Relaxed structures: P6/mmm LaCu2(10-10) on P-6m2 WC(10-11)

2 cells of LaCu2(10-10) on 3 of WC(10-11), with [1-21-3] along [1-10-1]; the film is strained by +1.7% and −1.5% in the plane and −0.3% along its normal. The learned potential PET-MAD placed the film on the substrate, for up to three pairs of terminations. DFT then relaxed up to 6 Å on each side of the interface, with the rest of the substrate held and the rest of the film rigid, and the same atoms of each slab alone.

The interface (21 C, 16 Cu, 8 La and 21 W atoms), relaxed in r2SCAN+rVV10:
66
Lattice="4.3574 3.7887 0 -4.3574 3.7887 0 0 0 40.32" pbc="T T F"
C -2.908 2.945 7.304
C -0.003 2.945 7.304
C 2.902 2.945 7.304
W -1.45 1.397 7.59
W 1.454 1.397 7.59
W 0.002 5.185 7.59
C 0 0.858 9.146
C -1.453 4.646 9.146
C 1.452 4.646 9.146
W -2.906 3.023 9.439
W -0.001 3.023 9.439
W 2.904 3.023 9.439
C -1.454 2.513 11.042
C 1.451 2.513 11.042
C -0.001 6.301 11.042
W 0 0.901 11.346
W -1.452 4.69 11.346
W 1.452 4.69 11.346
C -2.905 4.182 12.925
C 0 4.182 12.925
C 2.905 4.182 12.925
W -1.452 2.566 13.238
W 1.452 2.566 13.238
W 0 6.355 13.238
C 0.001 2.06 14.809
C 1.453 5.849 14.806
C -1.45 5.851 14.807
W -2.903 4.238 15.118
W 0 4.235 15.11
W 2.909 4.238 15.114
C -1.445 3.733 16.703
C 1.454 3.733 16.682
C 0.005 7.526 16.716
W 0.005 2.108 17.005
W -1.445 5.903 16.998
W 1.458 5.904 16.995
C 0.01 5.424 18.485
C -1.46 1.603 18.556
C 1.47 1.609 18.566
W 1.41 3.771 18.803
W 0.005 0.03 18.889
W -1.405 3.779 18.856
Cu 0.116 5.459 20.471
Cu 1.987 1.897 20.557
Cu 2.621 5.277 20.574
Cu -2.844 3.493 21.23
La -0.07 3.329 22.296
La 3.446 3.419 22.675
Cu 1.68 5.753 23.235
Cu -2.61 4.806 23.344
Cu -0.424 5.169 24.737
Cu -0.434 1.624 24.755
La -2.659 3.39 25.975
La 1.699 3.39 25.975
Cu -0.482 1.495 27.214
Cu -0.482 5.284 27.214
Cu 1.697 1.496 28.435
Cu 1.697 5.285 28.435
La -0.484 3.386 29.637
La 3.873 3.386 29.637
Cu 1.699 1.495 30.913
Cu 1.699 5.283 30.913
Cu -0.481 1.492 32.175
Cu -0.482 5.281 32.175
La -2.662 3.388 33.112
La 1.695 3.388 33.112

The strained slab of P6/mmm LaCu2(10-10) alone (16 Cu and 8 La atoms), relaxed in r2SCAN+rVV10:
24
Lattice="4.3574 3.7887 0 -4.3574 3.7887 0 0 0 26.88" pbc="T T F"
Cu -0.409 2.153 6.9
Cu -0.41 4.669 6.901
Cu -2.588 5.307 7.847
Cu 1.771 5.298 7.846
La -0.406 7.197 8.891
La -0.412 3.409 9.372
Cu -2.586 5.31 10.326
Cu 1.771 5.3 10.325
Cu -0.407 1.351 11.551
Cu -0.407 5.474 11.551
La -2.586 3.416 12.809
La 1.771 3.416 12.809
Cu -0.41 1.521 14.048
Cu -0.41 5.309 14.048
Cu -2.588 5.311 15.269
Cu 1.77 5.311 15.269
La -0.411 3.412 16.471
La -0.411 7.2 16.471
Cu -2.586 5.309 17.747
Cu 1.771 5.309 17.747
Cu -0.409 1.518 19.009
Cu -0.409 5.307 19.009
La -2.59 3.413 19.946
La 1.768 3.413 19.946

The interface (21 C, 16 Cu, 8 La and 21 W atoms), relaxed in r2SCAN+rVV10:
66
Lattice="4.3574 3.7887 0 -4.3574 3.7887 0 0 0 40.32" pbc="T T F"
C -2.908 2.945 6.884
C -0.003 2.945 6.884
C 2.902 2.945 6.884
W -1.45 1.397 7.17
W 1.454 1.397 7.17
W 0.002 5.185 7.17
C 0 0.858 8.727
C -1.453 4.646 8.727
C 1.452 4.646 8.727
W -2.906 3.023 9.019
W -0.001 3.023 9.019
W 2.904 3.023 9.019
C -1.454 2.513 10.622
C 1.451 2.513 10.622
C -0.001 6.301 10.622
W 0 0.901 10.926
W -1.452 4.69 10.926
W 1.452 4.69 10.926
C -2.905 4.182 12.505
C 0 4.182 12.505
C 2.905 4.182 12.505
W -1.452 2.566 12.819
W 1.452 2.566 12.819
W 0 6.355 12.819
C 0.001 2.061 14.388
C -1.452 5.85 14.389
C 1.453 5.851 14.39
W -2.905 4.236 14.69
W 0.002 4.237 14.695
W 2.905 4.236 14.696
C -1.455 3.731 16.26
C 1.454 3.733 16.275
C 0.007 7.519 16.265
W 0.004 2.111 16.587
W -1.452 5.901 16.59
W 1.453 5.901 16.596
C 1.451 1.586 18.144
C -1.447 1.641 18.198
C 0.005 5.43 18.2
W -1.389 3.794 18.375
W 1.45 3.788 18.439
W 4.302 3.801 18.389
Cu -2.843 4.631 20.196
Cu 1.77 3.169 20.782
La -0.08 5.8 21.14
La -0.97 2.118 21.18
Cu -2.679 4.54 22.559
Cu 1.672 3.978 22.913
Cu -0.441 0.405 23.814
Cu -0.555 4.209 23.825
La -2.659 2.355 25.067
La 1.692 2.292 25.167
Cu -0.476 0.435 26.324
Cu -0.476 4.223 26.324
Cu -2.654 4.225 27.544
Cu 1.703 4.225 27.544
La -0.474 2.33 28.783
La -0.474 6.119 28.783
Cu -2.654 4.225 30.031
Cu 1.703 4.225 30.031
Cu -0.476 0.435 31.195
Cu -0.476 4.224 31.195
La -2.66 2.323 32.445
La 1.697 2.323 32.445
Cu -0.484 0.43 33.569
Cu -0.484 4.219 33.569

The strained slab of P6/mmm LaCu2(10-10) alone (16 Cu and 8 La atoms), relaxed in r2SCAN+rVV10:
24
Lattice="4.3574 3.7887 0 -4.3574 3.7887 0 0 0 26.88" pbc="T T F"
Cu -2.591 3.691 6.788
Cu 1.767 4.917 6.787
La -0.198 2.413 7.959
La -0.625 6.201 7.958
Cu -2.59 4.159 9.139
Cu 1.767 4.462 9.14
Cu -0.412 0.523 10.323
Cu -0.413 4.313 10.323
La -2.592 2.422 11.634
La 1.765 2.423 11.572
Cu -0.414 0.531 12.811
Cu -0.414 4.32 12.811
Cu -2.592 4.321 14.032
Cu 1.765 4.321 14.032
La -0.412 2.426 15.271
La -0.412 6.215 15.271
Cu -2.592 4.321 16.519
Cu 1.765 4.321 16.519
Cu -0.415 0.531 17.682
Cu -0.415 4.32 17.682
La -2.598 2.419 18.933
La 1.759 2.419 18.933
Cu -0.423 0.527 20.057
Cu -0.423 4.316 20.057

The interface (21 C, 16 Cu, 8 La and 21 W atoms), relaxed in r2SCAN+rVV10:
66
Lattice="4.3574 3.7887 0 -4.3574 3.7887 0 0 0 40.32" pbc="T T F"
C -2.908 2.945 6.765
C -0.003 2.945 6.765
C 2.902 2.945 6.765
W -1.45 1.397 7.051
W 1.454 1.397 7.051
W 0.002 5.185 7.051
C 0 0.858 8.608
C -1.453 4.646 8.608
C 1.452 4.646 8.608
W -2.906 3.023 8.9
W -0.001 3.023 8.9
W 2.904 3.023 8.9
C -1.454 2.513 10.503
C 1.451 2.513 10.503
C -0.001 6.301 10.503
W 0 0.901 10.807
W -1.452 4.69 10.807
W 1.452 4.69 10.807
C -2.905 4.182 12.386
C 0 4.182 12.386
C 2.905 4.182 12.386
W -1.452 2.566 12.7
W 1.452 2.566 12.7
W 0 6.355 12.7
C 0 2.06 14.265
C -1.452 5.85 14.273
C 1.452 5.85 14.273
W -2.905 4.237 14.576
W 0 4.236 14.571
W 2.905 4.237 14.576
C -1.456 3.729 16.129
C 1.457 3.729 16.13
C 0 7.523 16.185
W 0 2.098 16.449
W -1.444 5.91 16.482
W 1.444 5.91 16.482
C -1.47 1.593 18.034
C 1.47 1.593 18.034
W -1.378 3.754 18.222
W 1.378 3.754 18.223
C 0 5.474 18.15
W 0.001 0.07 18.35
La -1.913 5.579 20.468
La 1.922 5.58 20.47
Cu 0.004 3.365 21.265
Cu 0.004 0.208 21.362
Cu -2.141 3.67 22.772
Cu 2.151 3.668 22.771
La 0.004 1.825 23.979
La 0.005 5.639 24.022
Cu -2.172 3.753 25.227
Cu 2.181 3.752 25.227
Cu 0.004 3.768 26.436
Cu 0.004 7.557 26.436
La -2.173 5.662 27.675
La 2.185 5.662 27.675
Cu 0.004 3.767 28.915
Cu 0.004 7.555 28.915
Cu -2.175 3.767 30.126
Cu 2.183 3.767 30.126
La 0.011 1.873 31.347
La 0.011 5.662 31.347
Cu -2.172 3.767 32.587
Cu 2.185 3.767 32.587
Cu 0.007 3.77 33.607
Cu 0.007 7.559 33.607

The strained slab of P6/mmm LaCu2(10-10) alone (16 Cu and 8 La atoms), relaxed in r2SCAN+rVV10:
24
Lattice="4.3574 3.7887 0 -4.3574 3.7887 0 0 0 26.88" pbc="T T F"
La -2.178 5.648 6.864
La 2.179 5.648 6.864
Cu 0.001 3.754 7.839
Cu 0.001 7.542 7.839
Cu -2.177 3.754 9.11
Cu 2.18 3.754 9.11
La 0.001 1.861 10.362
La 0.001 5.649 10.362
Cu -2.177 3.756 11.602
Cu 2.181 3.756 11.602
Cu 0.002 3.757 12.801
Cu 0.002 7.545 12.801
La -2.175 5.65 14.04
La 2.182 5.65 14.04
Cu 0.002 3.755 15.279
Cu 0.002 7.544 15.279
Cu -2.177 3.755 16.49
Cu 2.181 3.755 16.49
La 0.009 1.861 17.711
La 0.009 5.65 17.711
Cu -2.174 3.755 18.951
Cu 2.183 3.755 18.951
Cu 0.005 3.759 19.971
Cu 0.005 7.547 19.971
